Relaxed structures from a DFT study of CH3CHOH adsorbed on Mo(110) precovered with 1.8 CH2CHCHCH2 per nm²

They can include metastable forms and reference structures, such as a clean host or a free molecule. Learned potentials proposed many of the starting structures, and made any amorphous part.

A slab (C8H12Mo64), relaxed in rev-vdW-DF2 with the first 32 atoms held:
84
Lattice="10.9074 0 0 -3.6358 10.2836 0 0 0 25" pbc="T T F"
Mo 0 0 6
Mo 2.727 0 6
Mo 5.454 0 6
Mo 8.181 0 6
Mo -0.909 2.571 6
Mo 1.818 2.571 6
Mo 4.545 2.571 6
Mo 7.272 2.571 6
Mo -1.818 5.142 6
Mo 0.909 5.142 6
Mo 3.636 5.142 6
Mo 6.363 5.142 6
Mo -2.727 7.713 6
Mo 0 7.713 6
Mo 2.727 7.713 6
Mo 5.454 7.713 6
Mo 0.909 1.285 8.226
Mo 3.636 1.285 8.226
Mo 6.363 1.285 8.226
Mo 9.089 1.285 8.226
Mo 0 3.856 8.226
Mo 2.727 3.856 8.226
Mo 5.454 3.856 8.226
Mo 8.181 3.856 8.226
Mo -0.909 6.427 8.226
Mo 1.818 6.427 8.226
Mo 4.545 6.427 8.226
Mo 7.272 6.427 8.226
Mo -1.818 8.998 8.226
Mo 0.909 8.998 8.226
Mo 3.636 8.998 8.226
Mo 6.363 8.998 8.226
Mo 2.721 0.003 10.45
Mo -1.8 5.161 10.434
Mo 2.742 7.736 10.434
Mo 5.474 7.703 10.444
Mo 10.887 0.013 10.489
Mo 7.277 2.55 10.471
Mo 1.824 2.567 10.459
Mo 4.519 2.584 10.486
Mo 9.977 2.576 10.46
Mo 0.936 5.117 10.459
Mo 3.648 5.142 10.461
Mo 6.389 5.128 10.469
Mo -2.726 7.718 10.464
Mo 0.015 7.709 10.479
Mo 1.793 10.281 10.457
Mo 4.548 10.274 10.483
Mo 3.687 8.924 12.545
Mo 0.922 1.237 12.579
Mo 6.314 1.243 12.581
Mo 3.603 1.266 12.616
Mo 0.031 3.818 12.571
Mo -0.878 6.424 12.595
Mo 4.612 6.379 12.581
Mo -1.826 8.978 12.609
Mo 0.835 9.013 12.626
Mo 6.362 8.978 12.627
Mo 5.442 3.854 12.652
Mo 8.183 3.867 12.69
Mo 1.833 6.443 12.666
Mo 7.233 6.418 12.65
Mo 9.016 1.29 12.761
Mo 2.676 3.87 12.773
C 1.529 7.738 14.548
C 7.632 1.232 14.581
C 7.193 3.73 14.598
C 1.348 3.882 14.621
C 7.766 5.085 14.599
C 0.951 6.385 14.63
H 6.502 1.137 14.676
H 0.221 3.822 14.708
C 8.113 2.599 14.764
C 1.859 5.244 14.77
H 7.002 5.878 14.81
H 0.77 8.537 14.774
H 6.109 3.587 14.855
H -0.117 6.275 14.925
H 2.457 7.92 15.109
H 8.069 0.455 15.221
H 8.663 5.244 15.212
H 1.769 3.104 15.269
H 8.98 2.757 15.417
H 2.763 5.396 15.37

A slab (C8H12Mo64), relaxed in rev-vdW-DF2 with the first 32 atoms held:
84
Lattice="10.9074 0 0 -3.6358 10.2836 0 0 0 25" pbc="T T F"
Mo 0 0 6
Mo 2.727 0 6
Mo 5.454 0 6
Mo 8.181 0 6
Mo -0.909 2.571 6
Mo 1.818 2.571 6
Mo 4.545 2.571 6
Mo 7.272 2.571 6
Mo -1.818 5.142 6
Mo 0.909 5.142 6
Mo 3.636 5.142 6
Mo 6.363 5.142 6
Mo -2.727 7.713 6
Mo 0 7.713 6
Mo 2.727 7.713 6
Mo 5.454 7.713 6
Mo 0.909 1.285 8.226
Mo 3.636 1.285 8.226
Mo 6.363 1.285 8.226
Mo 9.089 1.285 8.226
Mo 0 3.856 8.226
Mo 2.727 3.856 8.226
Mo 5.454 3.856 8.226
Mo 8.181 3.856 8.226
Mo -0.909 6.427 8.226
Mo 1.818 6.427 8.226
Mo 4.545 6.427 8.226
Mo 7.272 6.427 8.226
Mo -1.818 8.998 8.226
Mo 0.909 8.998 8.226
Mo 3.636 8.998 8.226
Mo 6.363 8.998 8.226
Mo 2.761 0.007 10.443
Mo 8.207 0.021 10.443
Mo 7.255 2.572 10.45
Mo 1.818 2.572 10.47
Mo 4.55 2.575 10.452
Mo 9.995 2.575 10.483
Mo 0.873 5.144 10.476
Mo 3.629 5.142 10.462
Mo 6.323 5.139 10.458
Mo 9.067 5.138 10.456
Mo -2.708 7.713 10.457
Mo 0.002 7.729 10.452
Mo 2.736 7.695 10.468
Mo 5.453 7.728 10.465
Mo -3.612 10.276 10.476
Mo 1.843 10.276 10.48
Mo 0.897 1.317 12.618
Mo 3.634 1.256 12.593
Mo 6.313 1.302 12.627
Mo 9.144 1.278 12.584
Mo 0.02 3.843 12.635
Mo 2.749 3.806 12.586
Mo 5.435 3.838 12.593
Mo 8.188 3.858 12.63
Mo 1.794 6.399 12.593
Mo 7.161 6.436 12.559
Mo 0.895 8.99 12.642
Mo -0.949 6.385 12.71
Mo -1.836 8.979 12.659
Mo 3.658 9.025 12.678
Mo 6.432 9.045 12.673
Mo 4.456 6.453 12.752
C -1.305 4.819 14.43
C 8.405 6.99 14.439
H 7.45 6.331 14.527
C 6.893 -0.001 14.571
H 8.606 4.285 14.645
C 3.099 6.43 14.604
C -2.806 8.437 14.615
C 2.673 8.932 14.59
H 1.973 6.335 14.708
H 6.132 0.799 14.777
C 3.584 7.798 14.77
H 1.585 8.807 14.848
H -0.507 4.235 14.944
C -1.343 6.238 14.855
H 7.033 8.6 14.909
H 7.799 0.165 15.169
H 3.545 5.654 15.238
H -2.184 9.007 15.326
H 4.458 7.962 15.411
H -0.621 6.629 15.577

A slab (C8H12Mo64), relaxed in rev-vdW-DF2 with the first 32 atoms held:
84
Lattice="10.9074 0 0 -3.6358 10.2836 0 0 0 25" pbc="T T F"
Mo 0 0 6
Mo 2.727 0 6
Mo 5.454 0 6
Mo 8.181 0 6
Mo -0.909 2.571 6
Mo 1.818 2.571 6
Mo 4.545 2.571 6
Mo 7.272 2.571 6
Mo -1.818 5.142 6
Mo 0.909 5.142 6
Mo 3.636 5.142 6
Mo 6.363 5.142 6
Mo -2.727 7.713 6
Mo 0 7.713 6
Mo 2.727 7.713 6
Mo 5.454 7.713 6
Mo 0.909 1.285 8.226
Mo 3.636 1.285 8.226
Mo 6.363 1.285 8.226
Mo 9.089 1.285 8.226
Mo 0 3.856 8.226
Mo 2.727 3.856 8.226
Mo 5.454 3.856 8.226
Mo 8.181 3.856 8.226
Mo -0.909 6.427 8.226
Mo 1.818 6.427 8.226
Mo 4.545 6.427 8.226
Mo 7.272 6.427 8.226
Mo -1.818 8.998 8.226
Mo 0.909 8.998 8.226
Mo 3.636 8.998 8.226
Mo 6.363 8.998 8.226
Mo 2.728 0.029 10.421
Mo 1.812 2.585 10.439
Mo 1.81 10.255 10.428
Mo -0.002 0.009 10.492
Mo -0.902 2.564 10.453
Mo 4.558 2.561 10.479
Mo 7.297 2.562 10.462
Mo 3.642 5.138 10.471
Mo 6.351 5.129 10.462
Mo -1.806 5.165 10.459
Mo 0.887 5.157 10.489
Mo -2.718 7.694 10.472
Mo 0.008 7.734 10.484
Mo 2.741 7.699 10.456
Mo 5.458 7.706 10.459
Mo 4.546 10.266 10.469
Mo 8.21 3.836 12.549
Mo 0.875 1.305 12.627
Mo 3.63 1.329 12.575
Mo 0.048 3.849 12.583
Mo 2.734 3.854 12.609
Mo 5.432 3.852 12.644
Mo 1.825 6.42 12.62
Mo 4.533 6.419 12.632
Mo 7.247 6.404 12.603
Mo 3.696 8.939 12.595
Mo 0.982 8.961 12.558
Mo 6.347 1.267 12.662
Mo -1.804 9.025 12.676
Mo 6.356 9.001 12.654
Mo 9.055 1.316 12.767
Mo -0.969 6.456 12.768
C 5.023 1.155 14.551
C 6.107 2.149 14.605
C 8.595 2.597 14.595
C 8.589 6.44 14.603
C -2.768 8.931 14.598
C -2.189 10.281 14.578
H 8.256 3.673 14.673
H 7.463 6.341 14.712
H 0.686 0.798 14.777
H 4.03 1.629 14.754
C 7.482 1.663 14.758
C -1.844 7.809 14.77
H 5.865 3.205 14.889
H 7.057 8.791 14.859
H 5.154 0.23 15.131
H 2.343 0.159 15.191
H -1.866 5.676 15.249
H 9.465 2.479 15.251
H 7.633 0.775 15.381
H -0.963 7.98 15.399

A slab (C8H12Mo64), relaxed in rev-vdW-DF2 with the first 32 atoms held:
84
Lattice="10.9074 0 0 -3.6358 10.2836 0 0 0 25" pbc="T T F"
Mo 0 0 6
Mo 2.727 0 6
Mo 5.454 0 6
Mo 8.181 0 6
Mo -0.909 2.571 6
Mo 1.818 2.571 6
Mo 4.545 2.571 6
Mo 7.272 2.571 6
Mo -1.818 5.142 6
Mo 0.909 5.142 6
Mo 3.636 5.142 6
Mo 6.363 5.142 6
Mo -2.727 7.713 6
Mo 0 7.713 6
Mo 2.727 7.713 6
Mo 5.454 7.713 6
Mo 0.909 1.285 8.226
Mo 3.636 1.285 8.226
Mo 6.363 1.285 8.226
Mo 9.089 1.285 8.226
Mo 0 3.856 8.226
Mo 2.727 3.856 8.226
Mo 5.454 3.856 8.226
Mo 8.181 3.856 8.226
Mo -0.909 6.427 8.226
Mo 1.818 6.427 8.226
Mo 4.545 6.427 8.226
Mo 7.272 6.427 8.226
Mo -1.818 8.998 8.226
Mo 0.909 8.998 8.226
Mo 3.636 8.998 8.226
Mo 6.363 8.998 8.226
Mo 4.549 2.556 10.443
Mo 0.899 5.119 10.43
Mo -1.818 5.171 10.44
Mo 1.811 10.259 10.447
Mo 8.189 0.022 10.455
Mo 10.901 0.009 10.488
Mo -0.909 2.579 10.498
Mo 1.834 2.556 10.463
Mo 7.268 2.594 10.463
Mo 3.639 5.126 10.477
Mo 6.359 5.166 10.474
Mo 0.015 7.703 10.481
Mo 2.755 7.705 10.464
Mo 5.458 7.71 10.465
Mo 8.179 7.714 10.454
Mo -0.905 10.267 10.459
Mo 6.405 1.216 12.549
Mo 0.903 1.309 12.633
Mo 3.641 1.308 12.647
Mo 0.066 3.832 12.575
Mo 2.75 3.832 12.6
Mo 8.175 3.837 12.644
Mo 7.281 6.425 12.601
Mo -0.952 6.464 12.619
Mo -1.788 9.006 12.61
Mo 0.902 8.99 12.637
Mo 3.68 9.013 12.597
Mo 6.42 9.024 12.584
Mo 9.142 1.341 12.709
Mo 5.44 3.826 12.719
Mo 1.812 6.412 12.667
Mo 4.532 6.497 12.75
C 6.542 2.564 14.433
H 6.232 1.446 14.517
C 4.098 2.965 14.455
C 0.48 6.303 14.55
C 8.011 2.737 14.601
C 1.561 7.305 14.608
C 4.062 7.739 14.606
H 3.94 1.843 14.661
H 3.765 8.829 14.714
H -0.527 6.75 14.768
C 2.936 6.82 14.765
H 8.503 1.77 14.892
C 5.452 3.409 14.865
H 1.315 8.359 14.898
H 3.283 3.497 14.986
H 0.623 5.38 15.129
H 4.938 7.586 15.249
H 8.357 3.502 15.317
H 3.078 5.931 15.392
H 5.59 4.208 15.599

A slab (C10H17Mo64O), relaxed in rev-vdW-DF2 with the first 32 atoms held:
92
Lattice="10.9074 0 0 -3.6358 10.2836 0 0 0 25" pbc="T T F"
Mo 0 0 6
Mo 2.727 0 6
Mo 5.454 0 6
Mo 8.181 0 6
Mo -0.909 2.571 6
Mo 1.818 2.571 6
Mo 4.545 2.571 6
Mo 7.272 2.571 6
Mo -1.818 5.142 6
Mo 0.909 5.142 6
Mo 3.636 5.142 6
Mo 6.363 5.142 6
Mo -2.727 7.713 6
Mo 0 7.713 6
Mo 2.727 7.713 6
Mo 5.454 7.713 6
Mo 0.909 1.285 8.226
Mo 3.636 1.285 8.226
Mo 6.363 1.285 8.226
Mo 9.089 1.285 8.226
Mo 0 3.856 8.226
Mo 2.727 3.856 8.226
Mo 5.454 3.856 8.226
Mo 8.181 3.856 8.226
Mo -0.909 6.427 8.226
Mo 1.818 6.427 8.226
Mo 4.545 6.427 8.226
Mo 7.272 6.427 8.226
Mo -1.818 8.998 8.226
Mo 0.909 8.998 8.226
Mo 3.636 8.998 8.226
Mo 6.363 8.998 8.226
Mo 2.748 0.016 10.421
Mo 1.79 2.561 10.419
Mo 9.993 2.575 10.43
Mo 0.005 0.002 10.476
Mo 8.18 0.003 10.489
Mo 4.532 2.559 10.482
Mo 7.262 2.584 10.5
Mo -1.805 5.135 10.457
Mo 0.904 5.14 10.497
Mo 3.656 5.139 10.471
Mo 6.348 5.123 10.452
Mo -2.709 7.691 10.46
Mo 0.018 7.717 10.474
Mo 2.739 7.702 10.451
Mo 5.452 7.726 10.462
Mo 1.838 10.27 10.463
Mo 3.691 1.214 12.549
Mo 7.301 6.402 12.55
Mo 0.856 1.275 12.569
Mo 8.204 3.829 12.57
Mo -0.017 3.89 12.626
Mo 4.562 6.458 12.61
Mo 0.956 8.949 12.58
Mo 6.397 8.983 12.625
Mo 6.335 1.252 12.682
Mo 9.121 1.272 12.673
Mo 2.709 3.835 12.676
Mo 1.823 6.432 12.654
Mo -1.799 9.015 12.667
Mo 3.664 9.029 12.671
Mo 5.41 3.896 12.758
Mo -0.945 6.445 12.772
C 1.489 0.013 14.548
C 7.196 0.381 14.567
C 1.402 3.772 14.579
C 2.483 4.767 14.601
C 4.983 5.173 14.601
C 8.594 6.448 14.596
C -2.722 8.942 14.599
H 0.717 0.803 14.737
H 4.7 6.268 14.712
H 7.467 6.407 14.675
H 3.792 9.539 14.663
O 8.522 1.037 14.832
H 0.392 4.224 14.773
C 3.849 4.269 14.77
C -1.805 7.809 14.762
H 2.255 5.837 14.857
H 7.101 8.805 14.865
H 2.396 0.202 15.143
H 1.547 2.873 15.192
H 5.854 5 15.246
H 9.106 0.412 15.315
H -1.911 5.667 15.253
H 3.979 3.383 15.402
H -0.925 7.964 15.397
H 5.357 0.113 15.67
C 6.294 0.681 15.762
H 6.049 1.752 15.81
H 6.785 0.399 16.713

A slab (C10H17Mo64O), relaxed in rev-vdW-DF2 with the first 32 atoms held:
92
Lattice="10.9074 0 0 -3.6358 10.2836 0 0 0 25" pbc="T T F"
Mo 0 0 6
Mo 2.727 0 6
Mo 5.454 0 6
Mo 8.181 0 6
Mo -0.909 2.571 6
Mo 1.818 2.571 6
Mo 4.545 2.571 6
Mo 7.272 2.571 6
Mo -1.818 5.142 6
Mo 0.909 5.142 6
Mo 3.636 5.142 6
Mo 6.363 5.142 6
Mo -2.727 7.713 6
Mo 0 7.713 6
Mo 2.727 7.713 6
Mo 5.454 7.713 6
Mo 0.909 1.285 8.226
Mo 3.636 1.285 8.226
Mo 6.363 1.285 8.226
Mo 9.089 1.285 8.226
Mo 0 3.856 8.226
Mo 2.727 3.856 8.226
Mo 5.454 3.856 8.226
Mo 8.181 3.856 8.226
Mo -0.909 6.427 8.226
Mo 1.818 6.427 8.226
Mo 4.545 6.427 8.226
Mo 7.272 6.427 8.226
Mo -1.818 8.998 8.226
Mo 0.909 8.998 8.226
Mo 3.636 8.998 8.226
Mo 6.363 8.998 8.226
Mo 4.549 2.542 10.43
Mo 1.82 2.602 10.418
Mo 0.901 5.151 10.442
Mo 2.738 0.013 10.471
Mo -0.911 2.579 10.491
Mo 7.271 2.562 10.467
Mo -1.809 5.137 10.456
Mo 3.651 5.131 10.478
Mo 6.386 5.132 10.466
Mo -2.72 7.732 10.458
Mo -0.028 7.725 10.484
Mo 2.723 7.707 10.475
Mo 5.433 7.701 10.466
Mo -3.627 10.267 10.462
Mo 1.839 10.262 10.47
Mo 4.548 10.279 10.468
Mo 3.679 1.276 12.529
Mo 7.3 6.412 12.546
Mo 6.401 1.206 12.644
Mo 9.108 1.307 12.638
Mo -0.036 3.886 12.629
Mo 2.725 3.903 12.583
Mo -0.871 6.408 12.591
Mo 1.828 6.415 12.589
Mo 6.343 8.991 12.601
Mo 0.925 1.314 12.666
Mo 5.437 3.832 12.671
Mo 4.507 6.434 12.658
Mo -1.874 9.021 12.743
Mo 0.879 9.018 12.669
Mo 3.665 9.018 12.698
Mo 8.152 3.893 12.767
C 0.009 1.234 14.611
C 0.589 2.583 14.572
C 4.121 3.759 14.558
C 5.206 4.751 14.597
C 7.695 5.187 14.593
C 7.709 9.021 14.597
C 2.787 9.899 14.594
H 6.156 0.723 14.685
H 7.364 6.265 14.671
H 6.582 8.93 14.705
C 0.924 0.104 14.764
H -0.17 3.384 14.778
H 3.128 4.239 14.752
C 6.578 4.261 14.762
O 1.423 9.292 14.839
H 9.833 1.11 14.864
H 4.966 5.816 14.867
H 1.578 8.363 15.12
H 1.494 2.747 15.169
H 4.247 2.841 15.152
H 8.566 5.064 15.248
H -2.753 8.253 15.242
H 1.819 0.264 15.376
H 6.722 3.383 15.402
C 3.641 9.606 15.825
H 4.548 10.226 15.808
H 3.959 8.551 15.851
H 3.081 9.83 16.752

A slab (C10H17Mo64O), relaxed in rev-vdW-DF2 with the first 32 atoms held:
92
Lattice="10.9074 0 0 -3.6358 10.2836 0 0 0 25" pbc="T T F"
Mo 0 0 6
Mo 2.727 0 6
Mo 5.454 0 6
Mo 8.181 0 6
Mo -0.909 2.571 6
Mo 1.818 2.571 6
Mo 4.545 2.571 6
Mo 7.272 2.571 6
Mo -1.818 5.142 6
Mo 0.909 5.142 6
Mo 3.636 5.142 6
Mo 6.363 5.142 6
Mo -2.727 7.713 6
Mo 0 7.713 6
Mo 2.727 7.713 6
Mo 5.454 7.713 6
Mo 0.909 1.285 8.226
Mo 3.636 1.285 8.226
Mo 6.363 1.285 8.226
Mo 9.089 1.285 8.226
Mo 0 3.856 8.226
Mo 2.727 3.856 8.226
Mo 5.454 3.856 8.226
Mo 8.181 3.856 8.226
Mo -0.909 6.427 8.226
Mo 1.818 6.427 8.226
Mo 4.545 6.427 8.226
Mo 7.272 6.427 8.226
Mo -1.818 8.998 8.226
Mo 0.909 8.998 8.226
Mo 3.636 8.998 8.226
Mo 6.363 8.998 8.226
Mo 5.448 7.74 10.416
Mo 8.174 7.684 10.423
Mo 8.171 0.024 10.456
Mo -0.902 2.565 10.479
Mo 1.809 2.555 10.461
Mo 4.562 2.582 10.455
Mo 7.264 2.585 10.492
Mo -1.807 5.132 10.46
Mo 0.91 5.135 10.463
Mo 3.644 5.119 10.472
Mo 6.37 5.17 10.476
Mo -0.004 7.689 10.474
Mo 2.724 7.721 10.494
Mo -3.632 10.282 10.477
Mo -0.882 10.274 10.466
Mo 1.818 10.273 10.45
Mo 6.352 9.013 12.535
Mo 0.888 1.292 12.633
Mo 3.672 1.261 12.565
Mo 6.402 1.32 12.611
Mo 0.015 3.846 12.616
Mo 2.697 3.833 12.604
Mo 8.164 3.877 12.621
Mo -0.852 6.376 12.606
Mo 7.338 6.397 12.553
Mo 3.596 8.984 12.615
Mo 9.08 1.291 12.721
Mo 1.802 6.426 12.654
Mo 4.545 6.456 12.686
Mo -1.836 8.982 12.655
Mo 5.357 3.914 12.755
Mo 0.877 9.042 12.771
C 7.887 1.901 14.541
C 7.73 8.835 14.532
C 4.021 -0.001 14.617
C 4.043 3.852 14.605
C 3.568 6.336 14.595
C 4.135 7.694 14.589
C -2.101 9.835 14.612
H 3.682 1.074 14.702
H 6.79 1.604 14.673
H 2.918 3.744 14.714
H 6.736 9.293 14.742
H 8.352 0.005 14.784
C 4.509 5.226 14.772
H 3.344 8.471 14.776
C -0.729 9.349 14.767
H 1.289 0.602 14.906
H 7.77 4.082 14.897
H 2.488 6.184 14.862
O 8.715 0.859 15.132
H 7.864 7.904 15.104
H 5.015 7.86 15.225
H 4.498 3.089 15.252
H 1.251 10.153 15.278
C 8.112 3.142 15.395
H 5.375 5.408 15.42
H -0.578 8.45 15.375
H 9.179 3.25 15.627
H 7.542 3.086 16.341

A slab (C10H17Mo64O), relaxed in rev-vdW-DF2 with the first 32 atoms held:
92
Lattice="10.9074 0 0 -3.6358 10.2836 0 0 0 25" pbc="T T F"
Mo 0 0 6
Mo 2.727 0 6
Mo 5.454 0 6
Mo 8.181 0 6
Mo -0.909 2.571 6
Mo 1.818 2.571 6
Mo 4.545 2.571 6
Mo 7.272 2.571 6
Mo -1.818 5.142 6
Mo 0.909 5.142 6
Mo 3.636 5.142 6
Mo 6.363 5.142 6
Mo -2.727 7.713 6
Mo 0 7.713 6
Mo 2.727 7.713 6
Mo 5.454 7.713 6
Mo 0.909 1.285 8.226
Mo 3.636 1.285 8.226
Mo 6.363 1.285 8.226
Mo 9.089 1.285 8.226
Mo 0 3.856 8.226
Mo 2.727 3.856 8.226
Mo 5.454 3.856 8.226
Mo 8.181 3.856 8.226
Mo -0.909 6.427 8.226
Mo 1.818 6.427 8.226
Mo 4.545 6.427 8.226
Mo 7.272 6.427 8.226
Mo -1.818 8.998 8.226
Mo 0.909 8.998 8.226
Mo 3.636 8.998 8.226
Mo 6.363 8.998 8.226
Mo 8.174 0.009 10.43
Mo -0.911 2.584 10.45
Mo 7.27 2.557 10.448
Mo 0.896 5.128 10.419
Mo -1.828 5.178 10.44
Mo 1.805 10.257 10.444
Mo 10.905 0.003 10.483
Mo 1.814 2.555 10.47
Mo 4.546 2.567 10.468
Mo 3.621 5.143 10.498
Mo 6.342 5.157 10.47
Mo -2.728 7.72 10.464
Mo -0.002 7.7 10.482
Mo 2.716 7.724 10.473
Mo 5.464 7.711 10.479
Mo -0.889 10.275 10.482
Mo 8.118 3.917 12.525
Mo 0.935 1.251 12.631
Mo 3.622 1.305 12.615
Mo 6.365 1.38 12.607
Mo -0.055 3.837 12.584
Mo 2.764 3.83 12.641
Mo -0.963 6.38 12.59
Mo 6.343 9.015 12.595
Mo 3.676 9.056 12.577
Mo 9.115 1.31 12.699
Mo 5.406 3.849 12.706
Mo 1.774 6.391 12.688
Mo 4.541 6.401 12.652
Mo 7.274 6.476 12.749
Mo -1.859 9.032 12.675
Mo 0.989 9.023 12.713
C -0.462 2.172 14.422
C 8.001 2.568 14.409
H 8.332 3.684 14.471
C -2.094 6.967 14.538
C 6.532 2.417 14.597
H -0.324 3.295 14.615
C 2.221 5.172 14.586
C 2.799 6.522 14.577
C 2.35 9.018 14.563
H 6.598 6.508 14.733
H 3.482 9.112 14.666
C 9.094 1.726 14.843
H 2.983 4.372 14.781
H 3.896 6.663 14.804
C 1.884 7.649 14.768
O -1.866 8.415 14.843
H 0.36 1.636 14.947
H 6.059 3.403 14.865
H -1.199 6.406 14.911
H -0.926 8.538 15.1
H 1.324 5.016 15.202
H 1.915 9.794 15.205
H 6.182 1.686 15.346
C 7.589 6.524 15.314
H 1.053 7.479 15.467
H 8.963 0.924 15.574
H 7.711 5.513 15.728
H 7.374 7.239 16.124

A slab (C10H17Mo64O), relaxed in rev-vdW-DF2 with the first 32 atoms held:
92
Lattice="10.9074 0 0 -3.6358 10.2836 0 0 0 25" pbc="T T F"
Mo 0 0 6
Mo 2.727 0 6
Mo 5.454 0 6
Mo 8.181 0 6
Mo -0.909 2.571 6
Mo 1.818 2.571 6
Mo 4.545 2.571 6
Mo 7.272 2.571 6
Mo -1.818 5.142 6
Mo 0.909 5.142 6
Mo 3.636 5.142 6
Mo 6.363 5.142 6
Mo -2.727 7.713 6
Mo 0 7.713 6
Mo 2.727 7.713 6
Mo 5.454 7.713 6
Mo 0.909 1.285 8.226
Mo 3.636 1.285 8.226
Mo 6.363 1.285 8.226
Mo 9.089 1.285 8.226
Mo 0 3.856 8.226
Mo 2.727 3.856 8.226
Mo 5.454 3.856 8.226
Mo 8.181 3.856 8.226
Mo -0.909 6.427 8.226
Mo 1.818 6.427 8.226
Mo 4.545 6.427 8.226
Mo 7.272 6.427 8.226
Mo -1.818 8.998 8.226
Mo 0.909 8.998 8.226
Mo 3.636 8.998 8.226
Mo 6.363 8.998 8.226
Mo 10.888 0.001 10.432
Mo 4.556 2.58 10.447
Mo 3.628 5.145 10.405
Mo 5.453 0.001 10.48
Mo 8.173 0.012 10.469
Mo 1.832 2.574 10.459
Mo 7.284 2.571 10.464
Mo 9.978 2.588 10.474
Mo 0.902 5.139 10.481
Mo 6.357 5.13 10.481
Mo 9.081 5.159 10.503
Mo -0.002 7.716 10.46
Mo 2.741 7.702 10.479
Mo 5.479 7.712 10.47
Mo 8.179 7.702 10.452
Mo -0.913 10.277 10.451
Mo 0.834 1.297 12.524
Mo 5.398 3.825 12.548
Mo 6.371 1.321 12.64
Mo 2.69 3.805 12.613
Mo -0.878 6.434 12.623
Mo 1.79 6.5 12.633
Mo -1.736 9.002 12.595
Mo 0.967 9.012 12.638
Mo 6.378 9.027 12.563
Mo 3.621 1.262 12.72
Mo 9.108 1.306 12.671
Mo 8.21 3.84 12.723
Mo 0.033 3.926 12.705
Mo 4.525 6.397 12.675
Mo 7.238 6.497 12.735
Mo 3.651 9.001 12.661
C 2.02 1.843 14.424
C -0.361 9.987 14.445
H 1.082 1.157 14.498
C 7.772 2.226 14.452
C 1.684 3.283 14.575
C 3.226 6.386 14.576
C 4.307 7.375 14.579
C 6.811 7.771 14.573
H -1.347 9.434 14.636
H 6.808 1.672 14.695
H 8.062 4.475 14.698
H 6.535 8.874 14.654
H 0.593 3.411 14.831
H 2.214 6.831 14.775
C 5.672 6.879 14.765
H 4.072 8.456 14.815
C 3.195 1.125 14.858
H 8.498 0.44 15.008
O 8.867 1.354 14.953
H 0.439 9.424 14.972
H 3.385 5.487 15.182
H 7.685 7.623 15.219
C 7.77 3.518 15.255
H 2.247 3.853 15.333
H 5.792 6.013 15.428
H 3.894 1.538 15.59
H 6.777 3.73 15.683
H 8.521 3.455 16.058
